Relaxed structures from a DFT study of an ordered alloy with B on 1 of 32 Si sites in Si (Fd-3m); neutral Si31B cell of symmetry I-43m, in shear on (111) along [11-2]

They can include metastable forms, forms that only their symmetry keeps from distorting, and reference structures, such as a clean host or a free molecule. Many lattices were held, and may come from another functional.

The crystal with its guest (Si31B), relaxed in r2SCAN with the lattice free:
{"group": "I-43m", "cell": {"a": 10.777}, "sites": [["B", "2a", 0, 0, 0], ["Si", "6b", 0, 0, 0.5], ["Si", "8c", 0.1108, 0.1108, 0.1108], ["Si", "24g", 0.0015, 0.2458, 0.2458], ["Si", "24g", 0.1254, 0.3732, 0.3732]]}

The crystal with its guest (Si31B), relaxed in r2SCAN with its shear strain held at 1.4% and its other strains free:
{"group": "Cm", "cell": {"a": 10.695, "b": 15.264, "c": 9.333, "beta": 124.77}, "sites": [["B", "2a", 0.0002, 0, 0.0001], ["Si", "2a", 0.0002, 0.5, 0.0002], ["Si", "2a", 0.2215, 0, 0.2215], ["Si", "2a", 0.2475, 0, 0.4915], ["Si", "2a", 0.252, 0.5, 0.2536], ["Si", "2a", 0.2561, 0.5, 0.5088], ["Si", "2a", 0.4982, 0, 0.746], ["Si", "2a", 0.4998, 0.5, 0.7782], ["Si", "4b", 0.0027, 0.2507, 0.752], ["Si", "4b", 0.1222, 0.3761, 0.4985], ["Si", "4b", 0.1224, 0.1222, 0.7528], ["Si", "4b", 0.1236, 0.1239, 0.5012], ["Si", "4b", 0.1323, 0.3763, 0.7558], ["Si", "4b", 0.2502, 0.25, 0.5002], ["Si", "4b", 0.2505, 0.2507, 0.2476], ["Si", "4b", 0.3697, 0.1221, 0.2475], ["Si", "4b", 0.3744, 0.1269, 0.9998], ["Si", "4b", 0.3766, 0.3763, 0.2446], ["Si", "4b", 0.3889, 0.3892, 0.9998], ["Si", "4b", 0.4988, 0.2543, 0.0002]]}

The crystal with its guest (Si31B), relaxed in r2SCAN with its shear strain held at 3.5% and its other strains free:
{"group": "Cm", "cell": {"a": 10.569, "b": 15.305, "c": 9.335, "beta": 124.04}, "sites": [["B", "2a", 0.0004, 0, 0.0003], ["Si", "2a", 0.0006, 0.5, 0.0004], ["Si", "2a", 0.2211, 0, 0.221], ["Si", "2a", 0.2477, 0, 0.4912], ["Si", "2a", 0.2516, 0.5, 0.2536], ["Si", "2a", 0.2567, 0.5, 0.5095], ["Si", "2a", 0.4976, 0, 0.7455], ["Si", "2a", 0.4997, 0.5, 0.7781], ["Si", "4b", 0.0023, 0.2507, 0.7517], ["Si", "4b", 0.1219, 0.3761, 0.4983], ["Si", "4b", 0.1229, 0.1222, 0.7531], ["Si", "4b", 0.1232, 0.1239, 0.5008], ["Si", "4b", 0.1324, 0.3763, 0.7558], ["Si", "4b", 0.2502, 0.2506, 0.2474], ["Si", "4b", 0.2505, 0.25, 0.5004], ["Si", "4b", 0.3701, 0.1221, 0.2478], ["Si", "4b", 0.3741, 0.127, 0.9996], ["Si", "4b", 0.377, 0.3763, 0.2451], ["Si", "4b", 0.3886, 0.3892, 0.9997], ["Si", "4b", 0.4992, 0.2544, 0.0005]]}

The crystal with its guest (Si31B), relaxed in r2SCAN with its shear strain held at 7% and its other strains free:
{"group": "Cm", "cell": {"a": 10.359, "b": 15.364, "c": 9.354, "beta": 122.9}, "sites": [["B", "2a", 0.0008, 0, 0.0006], ["Si", "2a", 0.0011, 0.5, 0.0005], ["Si", "2a", 0.2206, 0, 0.2207], ["Si", "2a", 0.2481, 0, 0.4907], ["Si", "2a", 0.2509, 0.5, 0.2536], ["Si", "2a", 0.2578, 0.5, 0.5105], ["Si", "2a", 0.4968, 0, 0.745], ["Si", "2a", 0.4996, 0.5, 0.7782], ["Si", "4b", 0.0016, 0.2506, 0.7513], ["Si", "4b", 0.1214, 0.3762, 0.4984], ["Si", "4b", 0.1225, 0.1239, 0.5003], ["Si", "4b", 0.1236, 0.1223, 0.7531], ["Si", "4b", 0.1328, 0.3763, 0.7559], ["Si", "4b", 0.2496, 0.2505, 0.2472], ["Si", "4b", 0.2509, 0.25, 0.5006], ["Si", "4b", 0.3708, 0.1221, 0.2482], ["Si", "4b", 0.3737, 0.127, 0.9993], ["Si", "4b", 0.3775, 0.3762, 0.2456], ["Si", "4b", 0.3881, 0.3892, 0.9996], ["Si", "4b", 0.4996, 0.2545, 0.0007]]}

The crystal with its guest (Si31B), relaxed in r2SCAN with its shear strain held at 10.5% and its other strains free:
{"group": "Cm", "cell": {"a": 10.147, "b": 15.427, "c": 9.383, "beta": 121.82}, "sites": [["B", "2a", 0.0011, 0, 0.0007], ["Si", "2a", 0.0017, 0.5, 0.0006], ["Si", "2a", 0.2202, 0, 0.2203], ["Si", "2a", 0.2484, 0, 0.4901], ["Si", "2a", 0.2503, 0.5, 0.2538], ["Si", "2a", 0.2588, 0.5, 0.5114], ["Si", "2a", 0.4959, 0, 0.7444], ["Si", "2a", 0.4995, 0.5, 0.7784], ["Si", "4b", 0.0001, 0.2453, 0.0008], ["Si", "4b", 0.001, 0.2505, 0.751], ["Si", "4b", 0.121, 0.3763, 0.4985], ["Si", "4b", 0.1218, 0.1239, 0.4999], ["Si", "4b", 0.1242, 0.1224, 0.753], ["Si", "4b", 0.1331, 0.3762, 0.7558], ["Si", "4b", 0.249, 0.2504, 0.2472], ["Si", "4b", 0.2513, 0.2501, 0.5006], ["Si", "4b", 0.3716, 0.1222, 0.2485], ["Si", "4b", 0.3733, 0.1271, 0.9992], ["Si", "4b", 0.378, 0.3761, 0.2461], ["Si", "4b", 0.3876, 0.3892, 0.9995]]}

The crystal with its guest (Si31B), relaxed in r2SCAN with its shear strain held at 14% and its other strains free:
{"group": "Cm", "cell": {"a": 9.93, "b": 15.499, "c": 9.42, "beta": 120.8}, "sites": [["B", "2a", 0.0012, 0, 0.0007], ["Si", "2a", 0.0021, 0.5, 0.0007], ["Si", "2a", 0.2197, 0, 0.2198], ["Si", "2a", 0.2485, 0, 0.4893], ["Si", "2a", 0.2498, 0.5, 0.2541], ["Si", "2a", 0.2596, 0.5, 0.5121], ["Si", "2a", 0.4949, 0, 0.744], ["Si", "2a", 0.4993, 0.5, 0.7786], ["Si", "4b", 0.0006, 0.2451, 0.0009], ["Si", "4b", 0.0006, 0.2505, 0.7509], ["Si", "4b", 0.1207, 0.3762, 0.4985], ["Si", "4b", 0.1213, 0.1239, 0.4998], ["Si", "4b", 0.1248, 0.1225, 0.7532], ["Si", "4b", 0.1332, 0.3763, 0.7555], ["Si", "4b", 0.2487, 0.2503, 0.2472], ["Si", "4b", 0.2517, 0.25, 0.5007], ["Si", "4b", 0.3721, 0.1222, 0.2486], ["Si", "4b", 0.3731, 0.1273, 0.9992], ["Si", "4b", 0.3785, 0.3761, 0.2465], ["Si", "4b", 0.3871, 0.3893, 0.9994]]}

The crystal with its guest (Si31B), relaxed in r2SCAN with its shear strain held at 17.5% and its other strains free:
{"group": "Cm", "cell": {"a": 9.713, "b": 15.559, "c": 9.469, "beta": 119.87}, "sites": [["B", "2a", 0.0012, 0, 0.0008], ["Si", "2a", 0.0027, 0.5, 0.0006], ["Si", "2a", 0.2193, 0, 0.2194], ["Si", "2a", 0.2488, 0, 0.4886], ["Si", "2a", 0.2491, 0.5, 0.2544], ["Si", "2a", 0.2608, 0.5, 0.5129], ["Si", "2a", 0.494, 0, 0.7436], ["Si", "2a", 0.4992, 0.5, 0.7791], ["Si", "4b", 0.001, 0.2449, 0.0009], ["Si", "4b", 0.1203, 0.3763, 0.4988], ["Si", "4b", 0.1208, 0.1238, 0.4996], ["Si", "4b", 0.1254, 0.1225, 0.753], ["Si", "4b", 0.1334, 0.3762, 0.7552], ["Si", "4b", 0.2482, 0.2502, 0.2472], ["Si", "4b", 0.2521, 0.25, 0.5006], ["Si", "4b", 0.3728, 0.1273, 0.9991], ["Si", "4b", 0.3729, 0.1222, 0.2488], ["Si", "4b", 0.379, 0.376, 0.2468], ["Si", "4b", 0.3865, 0.3893, 0.9994], ["Si", "4b", 0.5, 0.2496, 0.7507]]}

The crystal with its guest (Si31B), relaxed in r2SCAN with its shear strain held at 21% and its other strains free:
{"group": "Cm", "cell": {"a": 9.494, "b": 15.615, "c": 9.523, "beta": 119.0}, "sites": [["B", "2a", 0.4986, 0.5, 0.999], ["Si", "2a", 0.0011, 0, 0.2204], ["Si", "2a", 0.0074, 0.5, 0.2568], ["Si", "2a", 0.2378, 0, 0.4862], ["Si", "2a", 0.2507, 0.5, 0.5123], ["Si", "2a", 0.2517, 0, 0.7451], ["Si", "2a", 0.2815, 0.5, 0.7811], ["Si", "2a", 0.4964, 0, 0.9993], ["Si", "4b", 0.0007, 0.2502, 0.2493], ["Si", "4b", 0.1142, 0.1105, 0.0007], ["Si", "4b", 0.1203, 0.124, 0.7529], ["Si", "4b", 0.1261, 0.3778, 0.7512], ["Si", "4b", 0.1275, 0.3725, 0.0009], ["Si", "4b", 0.2475, 0.2499, 0.4994], ["Si", "4b", 0.2524, 0.2499, 0.7527], ["Si", "4b", 0.3664, 0.1238, 0.2451], ["Si", "4b", 0.3738, 0.3775, 0.2472], ["Si", "4b", 0.3799, 0.3762, 0.5004], ["Si", "4b", 0.3803, 0.1236, 0.501], ["Si", "4b", 0.4985, 0.2554, 0.9991]]}

The crystal with its guest (Si31B), relaxed in r2SCAN with its shear strain held at 24.5% and its other strains free:
{"group": "Cm", "cell": {"a": 9.269, "b": 15.66, "c": 9.587, "beta": 118.23}, "sites": [["B", "2a", 0.4987, 0.5, 0.9994], ["Si", "2a", 0.0014, 0, 0.2196], ["Si", "2a", 0.0091, 0.5, 0.2571], ["Si", "2a", 0.2361, 0, 0.4852], ["Si", "2a", 0.2501, 0.5, 0.5137], ["Si", "2a", 0.2528, 0, 0.7443], ["Si", "2a", 0.2827, 0.5, 0.7819], ["Si", "2a", 0.4951, 0, 0.9994], ["Si", "4b", 0.0014, 0.2501, 0.2493], ["Si", "4b", 0.1151, 0.1103, 0.0005], ["Si", "4b", 0.1198, 0.124, 0.7529], ["Si", "4b", 0.125, 0.3779, 0.7514], ["Si", "4b", 0.1275, 0.3724, 0.0006], ["Si", "4b", 0.2469, 0.25, 0.4995], ["Si", "4b", 0.2529, 0.2501, 0.7522], ["Si", "4b", 0.3661, 0.1238, 0.2455], ["Si", "4b", 0.3726, 0.3776, 0.2473], ["Si", "4b", 0.3809, 0.3764, 0.5004], ["Si", "4b", 0.381, 0.1236, 0.5007], ["Si", "4b", 0.4978, 0.2558, 0.9994]]}

The crystal with its guest (Si31B), relaxed in r2SCAN with its shear strain held at 28% and its other strains free:
{"group": "Cm", "cell": {"a": 9.053, "b": 15.686, "c": 9.656, "beta": 117.5}, "sites": [["B", "2a", 0.0016, 0, 0.0004], ["Si", "2a", 0.0065, 0.5, 0.0005], ["Si", "2a", 0.216, 0, 0.2173], ["Si", "2a", 0.2456, 0.5, 0.2565], ["Si", "2a", 0.251, 0, 0.485], ["Si", "2a", 0.2662, 0.5, 0.5158], ["Si", "2a", 0.4887, 0, 0.7426], ["Si", "2a", 0.4982, 0.5, 0.7816], ["Si", "4b", 0.003, 0.2438, 0.0004], ["Si", "4b", 0.118, 0.3766, 0.4996], ["Si", "4b", 0.118, 0.1234, 0.4995], ["Si", "4b", 0.1287, 0.1222, 0.7522], ["Si", "4b", 0.1344, 0.3761, 0.7541], ["Si", "4b", 0.2464, 0.2497, 0.2482], ["Si", "4b", 0.2537, 0.25, 0.5004], ["Si", "4b", 0.3723, 0.1278, 0.9996], ["Si", "4b", 0.3765, 0.122, 0.2485], ["Si", "4b", 0.3807, 0.376, 0.247], ["Si", "4b", 0.3836, 0.3899, 0.9997], ["Si", "4b", 0.4978, 0.2502, 0.7509]]}

The crystal with its guest (Si31B), relaxed in r2SCAN with its shear strain held at 35% and its other strains free:
{"group": "Cm", "cell": {"a": 8.612, "b": 15.763, "c": 9.779, "beta": 115.91}, "sites": [["B", "2a", 0.4978, 0.5, 0.9998], ["Si", "2a", 0.0023, 0, 0.2164], ["Si", "2a", 0.0168, 0.5, 0.2586], ["Si", "2a", 0.2291, 0, 0.482], ["Si", "2a", 0.2471, 0.5, 0.5179], ["Si", "2a", 0.2589, 0, 0.7427], ["Si", "2a", 0.2863, 0.5, 0.7845], ["Si", "2a", 0.4903, 0, 0.0001], ["Si", "4b", 0.0044, 0.2494, 0.2492], ["Si", "4b", 0.1183, 0.124, 0.7531], ["Si", "4b", 0.1193, 0.1095, 0.0002], ["Si", "4b", 0.1197, 0.3781, 0.7514], ["Si", "4b", 0.1281, 0.3715, 0.0002], ["Si", "4b", 0.2448, 0.25, 0.4996], ["Si", "4b", 0.2552, 0.2507, 0.7508], ["Si", "4b", 0.3649, 0.1239, 0.2464], ["Si", "4b", 0.3679, 0.378, 0.248], ["Si", "4b", 0.3841, 0.1232, 0.4998], ["Si", "4b", 0.3847, 0.3768, 0.5007], ["Si", "4b", 0.4945, 0.2573, 0.9995]]}

The crystal with its guest (Si31B), relaxed in r2SCAN with its shear strain held at 31.5% and its other strains free:
{"group": "Cm", "cell": {"a": 8.829, "b": 15.743, "c": 9.726, "beta": 116.83}, "sites": [["B", "2a", 0.0017, 0, 0.0003], ["Si", "2a", 0.0078, 0.5, 0.0001], ["Si", "2a", 0.2154, 0, 0.217], ["Si", "2a", 0.2439, 0.5, 0.2572], ["Si", "2a", 0.2516, 0, 0.4838], ["Si", "2a", 0.2681, 0.5, 0.5166], ["Si", "2a", 0.4866, 0, 0.7423], ["Si", "2a", 0.4982, 0.5, 0.7828], ["Si", "4b", 0.0039, 0.2433, 0.0002], ["Si", "4b", 0.1169, 0.1234, 0.4996], ["Si", "4b", 0.1173, 0.3767, 0.5], ["Si", "4b", 0.1299, 0.1221, 0.752], ["Si", "4b", 0.1346, 0.3761, 0.7536], ["Si", "4b", 0.2458, 0.2496, 0.2487], ["Si", "4b", 0.2542, 0.25, 0.5001], ["Si", "4b", 0.3722, 0.1281, 0.9998], ["Si", "4b", 0.3781, 0.122, 0.2484], ["Si", "4b", 0.3811, 0.376, 0.2468], ["Si", "4b", 0.3825, 0.3901, 0.9999], ["Si", "4b", 0.4969, 0.2504, 0.7509]]}

The crystal with its guest (Si31B), relaxed in PBEsol with the lattice free:
{"group": "I-43m", "cell": {"a": 10.765}, "sites": [["B", "2a", 0, 0, 0], ["Si", "6b", 0, 0, 0.5], ["Si", "8c", 0.1102, 0.1102, 0.1102], ["Si", "24g", 0.0019, 0.2455, 0.2455], ["Si", "24g", 0.1255, 0.373, 0.373]]}

The crystal with its guest (Si31B), relaxed in PBEsol with its shear strain held at 1.4% and its other strains free:
{"group": "Cm", "cell": {"a": 10.683, "b": 15.247, "c": 9.323, "beta": 124.77}, "sites": [["B", "2a", 0.0002, 0, 0.0002], ["Si", "2a", 0.0002, 0.5, 0.0002], ["Si", "2a", 0.2201, 0, 0.2201], ["Si", "2a", 0.2475, 0, 0.4908], ["Si", "2a", 0.2521, 0.5, 0.2539], ["Si", "2a", 0.2568, 0.5, 0.5095], ["Si", "2a", 0.4981, 0, 0.7457], ["Si", "2a", 0.4998, 0.5, 0.7796], ["Si", "4b", 0.0029, 0.2507, 0.7522], ["Si", "4b", 0.122, 0.3762, 0.4984], ["Si", "4b", 0.1221, 0.1218, 0.7528], ["Si", "4b", 0.1235, 0.1238, 0.5012], ["Si", "4b", 0.1329, 0.3763, 0.7565], ["Si", "4b", 0.2502, 0.25, 0.5002], ["Si", "4b", 0.2505, 0.2507, 0.2474], ["Si", "4b", 0.3695, 0.1218, 0.2476], ["Si", "4b", 0.3743, 0.127, 0.9998], ["Si", "4b", 0.3766, 0.3763, 0.2439], ["Si", "4b", 0.3895, 0.3899, 0.9998], ["Si", "4b", 0.4984, 0.2546, 0.0002]]}

The crystal with its guest (Si31B), relaxed in PBEsol with its shear strain held at 3.5% and its other strains free:
{"group": "Cm", "cell": {"a": 10.557, "b": 15.288, "c": 9.325, "beta": 124.05}, "sites": [["B", "2a", 0.0004, 0, 0.0004], ["Si", "2a", 0.0006, 0.5, 0.0003], ["Si", "2a", 0.2197, 0, 0.2196], ["Si", "2a", 0.2477, 0, 0.4904], ["Si", "2a", 0.2517, 0.5, 0.2539], ["Si", "2a", 0.2575, 0.5, 0.5104], ["Si", "2a", 0.4975, 0, 0.7452], ["Si", "2a", 0.4998, 0.5, 0.7796], ["Si", "4b", 0.0024, 0.2507, 0.7518], ["Si", "4b", 0.1218, 0.3763, 0.4983], ["Si", "4b", 0.1226, 0.1219, 0.7529], ["Si", "4b", 0.123, 0.1238, 0.5008], ["Si", "4b", 0.1331, 0.3763, 0.7565], ["Si", "4b", 0.2501, 0.2506, 0.2472], ["Si", "4b", 0.2505, 0.25, 0.5004], ["Si", "4b", 0.3699, 0.1218, 0.248], ["Si", "4b", 0.3741, 0.1271, 0.9996], ["Si", "4b", 0.377, 0.3762, 0.2444], ["Si", "4b", 0.3892, 0.3898, 0.9997], ["Si", "4b", 0.4988, 0.2547, 0.0005]]}

The crystal with its guest (Si31B), relaxed in PBEsol with its shear strain held at 7% and its other strains free:
{"group": "Cm", "cell": {"a": 10.345, "b": 15.351, "c": 9.342, "beta": 122.9}, "sites": [["B", "2a", 0.0009, 0, 0.0006], ["Si", "2a", 0.0012, 0.5, 0.0005], ["Si", "2a", 0.2192, 0, 0.2191], ["Si", "2a", 0.248, 0, 0.4897], ["Si", "2a", 0.251, 0.5, 0.2541], ["Si", "2a", 0.2587, 0.5, 0.5115], ["Si", "2a", 0.4964, 0, 0.7444], ["Si", "2a", 0.4996, 0.5, 0.7796], ["Si", "4b", 0.0017, 0.2506, 0.7514], ["Si", "4b", 0.1213, 0.3763, 0.4984], ["Si", "4b", 0.1223, 0.1238, 0.5003], ["Si", "4b", 0.1233, 0.122, 0.753], ["Si", "4b", 0.1334, 0.3763, 0.7565], ["Si", "4b", 0.2496, 0.2505, 0.2471], ["Si", "4b", 0.251, 0.25, 0.5006], ["Si", "4b", 0.3707, 0.1218, 0.2484], ["Si", "4b", 0.3736, 0.1272, 0.9993], ["Si", "4b", 0.3775, 0.3761, 0.2451], ["Si", "4b", 0.3885, 0.3899, 0.9995], ["Si", "4b", 0.4994, 0.2549, 0.0007]]}

The crystal with its guest (Si31B), relaxed in PBEsol with its shear strain held at 10.5% and its other strains free:
{"group": "Cm", "cell": {"a": 10.131, "b": 15.415, "c": 9.37, "beta": 121.83}, "sites": [["B", "2a", 0.0013, 0, 0.0007], ["Si", "2a", 0.0018, 0.5, 0.0006], ["Si", "2a", 0.2187, 0, 0.2186], ["Si", "2a", 0.2483, 0, 0.4888], ["Si", "2a", 0.2503, 0.5, 0.2544], ["Si", "2a", 0.2599, 0.5, 0.5126], ["Si", "2a", 0.4953, 0, 0.7438], ["Si", "2a", 0.4995, 0.5, 0.7799], ["Si", "4b", 0.0011, 0.2505, 0.7511], ["Si", "4b", 0.1209, 0.3764, 0.4985], ["Si", "4b", 0.1216, 0.1238, 0.4999], ["Si", "4b", 0.1241, 0.1221, 0.7531], ["Si", "4b", 0.1337, 0.3763, 0.7564], ["Si", "4b", 0.249, 0.2504, 0.247], ["Si", "4b", 0.2514, 0.25, 0.5007], ["Si", "4b", 0.3715, 0.1218, 0.2487], ["Si", "4b", 0.3733, 0.1273, 0.9992], ["Si", "4b", 0.3781, 0.3761, 0.2456], ["Si", "4b", 0.3879, 0.39, 0.9994], ["Si", "4b", 0.4999, 0.2552, 0.0009]]}

The crystal with its guest (Si31B), relaxed in PBEsol with its shear strain held at 14% and its other strains free:
{"group": "Cm", "cell": {"a": 9.912, "b": 15.475, "c": 9.407, "beta": 120.82}, "sites": [["B", "2a", 0.0015, 0, 0.0008], ["Si", "2a", 0.0025, 0.5, 0.0007], ["Si", "2a", 0.218, 0, 0.218], ["Si", "2a", 0.2486, 0, 0.4878], ["Si", "2a", 0.2496, 0.5, 0.2548], ["Si", "2a", 0.2612, 0.5, 0.5137], ["Si", "2a", 0.4941, 0, 0.7431], ["Si", "2a", 0.4994, 0.5, 0.7803], ["Si", "4b", 0.0004, 0.2445, 0.0009], ["Si", "4b", 0.0004, 0.2504, 0.7508], ["Si", "4b", 0.1204, 0.3764, 0.4987], ["Si", "4b", 0.121, 0.1237, 0.4996], ["Si", "4b", 0.1249, 0.1221, 0.753], ["Si", "4b", 0.1339, 0.3762, 0.7562], ["Si", "4b", 0.2485, 0.2502, 0.2471], ["Si", "4b", 0.2518, 0.25, 0.5007], ["Si", "4b", 0.3724, 0.1218, 0.2489], ["Si", "4b", 0.373, 0.1275, 0.9991], ["Si", "4b", 0.3786, 0.376, 0.246], ["Si", "4b", 0.3873, 0.3901, 0.9994]]}

The crystal with its guest (Si31B), relaxed in PBEsol with its shear strain held at 17.5% and its other strains free:
{"group": "Cm", "cell": {"a": 9.688, "b": 15.538, "c": 9.449, "beta": 119.88}, "sites": [["B", "2a", 0.0016, 0, 0.0009], ["Si", "2a", 0.0034, 0.5, 0.0007], ["Si", "2a", 0.2172, 0, 0.2171], ["Si", "2a", 0.2488, 0.5, 0.2554], ["Si", "2a", 0.249, 0, 0.4866], ["Si", "2a", 0.2629, 0.5, 0.5149], ["Si", "2a", 0.4926, 0, 0.7424], ["Si", "2a", 0.4992, 0.5, 0.781], ["Si", "4b", 0.0009, 0.2442, 0.001], ["Si", "4b", 0.12, 0.3765, 0.4989], ["Si", "4b", 0.1202, 0.1236, 0.4994], ["Si", "4b", 0.1257, 0.1221, 0.753], ["Si", "4b", 0.1341, 0.3762, 0.7559], ["Si", "4b", 0.248, 0.25, 0.2472], ["Si", "4b", 0.2522, 0.25, 0.5007], ["Si", "4b", 0.3729, 0.1277, 0.9991], ["Si", "4b", 0.3733, 0.1218, 0.249], ["Si", "4b", 0.3791, 0.376, 0.2463], ["Si", "4b", 0.3865, 0.3902, 0.9993], ["Si", "4b", 0.4997, 0.2497, 0.7506]]}

The crystal with its guest (Si31B), relaxed in PBEsol with its shear strain held at 21% and its other strains free:
{"group": "Cm", "cell": {"a": 9.46, "b": 15.585, "c": 9.499, "beta": 119.03}, "sites": [["B", "2a", 0.4983, 0.5, 0.9991], ["Si", "2a", 0.0009, 0, 0.2179], ["Si", "2a", 0.0094, 0.5, 0.2584], ["Si", "2a", 0.2349, 0, 0.4835], ["Si", "2a", 0.2503, 0.5, 0.5149], ["Si", "2a", 0.2524, 0, 0.7438], ["Si", "2a", 0.2839, 0.5, 0.7839], ["Si", "2a", 0.4952, 0, 0.9993], ["Si", "4b", 0.0011, 0.2501, 0.2495], ["Si", "4b", 0.1147, 0.1095, 0.0006], ["Si", "4b", 0.1204, 0.1241, 0.7535], ["Si", "4b", 0.1254, 0.3783, 0.751], ["Si", "4b", 0.1272, 0.3722, 0.0009], ["Si", "4b", 0.2473, 0.25, 0.4993], ["Si", "4b", 0.2526, 0.2502, 0.7525], ["Si", "4b", 0.3658, 0.1238, 0.2444], ["Si", "4b", 0.3731, 0.378, 0.2473], ["Si", "4b", 0.3807, 0.3765, 0.5007], ["Si", "4b", 0.3807, 0.1233, 0.5008], ["Si", "4b", 0.4984, 0.2563, 0.9991]]}

The crystal with its guest (Si31B), relaxed in PBEsol with its shear strain held at 24.5% and its other strains free:
{"group": "Cm", "cell": {"a": 9.24, "b": 15.602, "c": 9.564, "beta": 118.26}, "sites": [["B", "2a", 0.4981, 0.5, 0.9993], ["Si", "2a", 0.0013, 0, 0.2165], ["Si", "2a", 0.0121, 0.5, 0.2588], ["Si", "2a", 0.2321, 0, 0.4821], ["Si", "2a", 0.2492, 0.5, 0.5167], ["Si", "2a", 0.2541, 0, 0.7426], ["Si", "2a", 0.2854, 0.5, 0.7848], ["Si", "2a", 0.4932, 0, 0.9995], ["Si", "4b", 0.002, 0.2497, 0.2495], ["Si", "4b", 0.1163, 0.1093, 0.0005], ["Si", "4b", 0.1199, 0.124, 0.7536], ["Si", "4b", 0.1236, 0.3785, 0.7511], ["Si", "4b", 0.1273, 0.372, 0.0007], ["Si", "4b", 0.2468, 0.25, 0.4996], ["Si", "4b", 0.2533, 0.2504, 0.752], ["Si", "4b", 0.3655, 0.1238, 0.2449], ["Si", "4b", 0.3716, 0.3783, 0.2477], ["Si", "4b", 0.3816, 0.1231, 0.5003], ["Si", "4b", 0.3819, 0.3768, 0.5008], ["Si", "4b", 0.4975, 0.2568, 0.9993]]}

The crystal with its guest (Si31B), relaxed in PBEsol with its shear strain held at 31.5% and its other strains free:
{"group": "Cm", "cell": {"a": 8.775, "b": 15.712, "c": 9.681, "beta": 116.84}, "sites": [["B", "2a", 0.002, 0, 0.0001], ["Si", "2a", 0.0105, 0.5, 0.0001], ["Si", "2a", 0.2129, 0, 0.2131], ["Si", "2a", 0.2418, 0.5, 0.2602], ["Si", "2a", 0.2522, 0, 0.4787], ["Si", "2a", 0.2736, 0.5, 0.5215], ["Si", "2a", 0.4814, 0, 0.7395], ["Si", "2a", 0.4996, 0.5, 0.7867], ["Si", "4b", 0.0043, 0.2416, 0.0002], ["Si", "4b", 0.1157, 0.1228, 0.4989], ["Si", "4b", 0.1168, 0.3772, 0.5009], ["Si", "4b", 0.1319, 0.1213, 0.7515], ["Si", "4b", 0.1342, 0.3761, 0.7542], ["Si", "4b", 0.2454, 0.2489, 0.249], ["Si", "4b", 0.2542, 0.25, 0.5001], ["Si", "4b", 0.3735, 0.1288, 0.9998], ["Si", "4b", 0.38, 0.376, 0.246], ["Si", "4b", 0.3802, 0.3916, 0.9999], ["Si", "4b", 0.3806, 0.1213, 0.2487], ["Si", "4b", 0.4962, 0.251, 0.7507]]}

The crystal with its guest (Si31B), relaxed in PBEsol with its shear strain held at 28% and its other strains free:
{"group": "Cm", "cell": {"a": 9.007, "b": 15.669, "c": 9.617, "beta": 117.5}, "sites": [["B", "2a", 0.0018, 0, 0.0005], ["Si", "2a", 0.0083, 0.5, 0.0002], ["Si", "2a", 0.214, 0, 0.2143], ["Si", "2a", 0.2441, 0.5, 0.2584], ["Si", "2a", 0.2511, 0, 0.4813], ["Si", "2a", 0.2704, 0.5, 0.5194], ["Si", "2a", 0.4852, 0, 0.7402], ["Si", "2a", 0.4993, 0.5, 0.7849], ["Si", "4b", 0.0032, 0.2425, 0.0005], ["Si", "4b", 0.1169, 0.1231, 0.499], ["Si", "4b", 0.1179, 0.377, 0.5002], ["Si", "4b", 0.1299, 0.1217, 0.7521], ["Si", "4b", 0.1345, 0.3761, 0.7547], ["Si", "4b", 0.2461, 0.2492, 0.2485], ["Si", "4b", 0.2537, 0.25, 0.5004], ["Si", "4b", 0.3729, 0.1283, 0.9995], ["Si", "4b", 0.3782, 0.1214, 0.2489], ["Si", "4b", 0.38, 0.3759, 0.2463], ["Si", "4b", 0.3823, 0.3911, 0.9997], ["Si", "4b", 0.4972, 0.2506, 0.7506]]}

The crystal with its guest (Si31B), relaxed in RPBE with the lattice free:
{"group": "I-43m", "cell": {"a": 10.889}, "sites": [["B", "2a", 0, 0, 0], ["Si", "6b", 0, 0, 0.5], ["Si", "8c", 0.1107, 0.1107, 0.8893], ["Si", "24g", 0.0015, 0.2457, 0.7543], ["Si", "24g", 0.1254, 0.3731, 0.6269]]}

The crystal with its guest (Si31B), relaxed in RPBE with its shear strain held at 1.4% and its other strains free:
{"group": "Cm", "cell": {"a": 10.806, "b": 15.422, "c": 9.43, "beta": 124.77}, "sites": [["B", "2a", 0.0001, 0, 0.0001], ["Si", "2a", 0.0002, 0.5, 0.0002], ["Si", "2a", 0.2212, 0, 0.2213], ["Si", "2a", 0.2474, 0, 0.4914], ["Si", "2a", 0.252, 0.5, 0.2537], ["Si", "2a", 0.2561, 0.5, 0.5089], ["Si", "2a", 0.4982, 0, 0.746], ["Si", "2a", 0.4998, 0.5, 0.7784], ["Si", "4b", 0.0027, 0.2507, 0.752], ["Si", "4b", 0.1222, 0.3761, 0.4985], ["Si", "4b", 0.1224, 0.1222, 0.7529], ["Si", "4b", 0.1236, 0.1239, 0.5012], ["Si", "4b", 0.1323, 0.3764, 0.7558], ["Si", "4b", 0.2502, 0.25, 0.5002], ["Si", "4b", 0.2505, 0.2507, 0.2476], ["Si", "4b", 0.3697, 0.1221, 0.2475], ["Si", "4b", 0.3744, 0.1269, 0.9998], ["Si", "4b", 0.3767, 0.3764, 0.2446], ["Si", "4b", 0.389, 0.3893, 0.9998], ["Si", "4b", 0.4988, 0.2543, 0.0002]]}

The crystal with its guest (Si31B), relaxed in RPBE with its shear strain held at 3.5% and its other strains free:
{"group": "Cm", "cell": {"a": 10.68, "b": 15.461, "c": 9.433, "beta": 124.05}, "sites": [["B", "2a", 0.0004, 0, 0.0003], ["Si", "2a", 0.0006, 0.5, 0.0003], ["Si", "2a", 0.2209, 0, 0.2208], ["Si", "2a", 0.2476, 0, 0.4911], ["Si", "2a", 0.2516, 0.5, 0.2536], ["Si", "2a", 0.2567, 0.5, 0.5096], ["Si", "2a", 0.4977, 0, 0.7455], ["Si", "2a", 0.4997, 0.5, 0.7784], ["Si", "4b", 0.0023, 0.2507, 0.7517], ["Si", "4b", 0.1219, 0.3762, 0.4984], ["Si", "4b", 0.1229, 0.1222, 0.753], ["Si", "4b", 0.1232, 0.1239, 0.5008], ["Si", "4b", 0.1325, 0.3764, 0.7558], ["Si", "4b", 0.2502, 0.2506, 0.2474], ["Si", "4b", 0.2505, 0.25, 0.5004], ["Si", "4b", 0.3701, 0.1221, 0.2478], ["Si", "4b", 0.3741, 0.127, 0.9996], ["Si", "4b", 0.377, 0.3763, 0.2451], ["Si", "4b", 0.3887, 0.3893, 0.9997], ["Si", "4b", 0.4992, 0.2544, 0.0004]]}
